Relaxed crystal structures

Mg3Ta6O11 (P-3m1), relaxed in r2SCAN:
{"group": "P-3m1", "cell": {"a": 6.043, "c": 7.466}, "sites": [["Mg", "1b", 0, 0, 0.5], ["Mg", "2d", "1/3", "2/3", 0.5744], ["Ta", "6i", 0.1532, 0.8468, 0.1519], ["O", "3e", 0.5, 0, 0], ["O", "6i", 0.8437, 0.1563, 0.3275], ["O", "2d", "1/3", "2/3", 0.3091]]}

TaO (Pm-3m), relaxed in r2SCAN:
{"group": "Pm-3m", "cell": {"a": 4.208}, "sites": [["Ta", "3c", 0, 0.5, 0.5], ["O", "3d", 0.5, 0, 0]]}

Ta3SiO6 (R-3m), relaxed in r2SCAN:
{"group": "R-3m", "cell": {"a": 5.98, "c": 26.892}, "sites": [["Ta", "18h", 0.8449, 0.1551, 0.0429], ["Si", "6c", 0, 0, 0.4406], ["O", "9e", 0.5, 0, 0], ["O", "18h", 0.184, 0.816, 0.0864], ["O", "6c", 0, 0, 0.2527], ["O", "3b", 0, 0, 0.5]]}

HfTa3O6 (R-3), relaxed in r2SCAN:
{"group": "R-3", "cell": {"a": 8.136, "c": 14.542}, "sites": [["Hf", "6c", 0, 0, 0.2761], ["Ta", "18f", 0.2091, 0.1872, 0.077], ["O", "18f", 0.4156, 0.1698, -0.0032], ["O", "18f", 0.7945, 0.8165, 0.173]]}
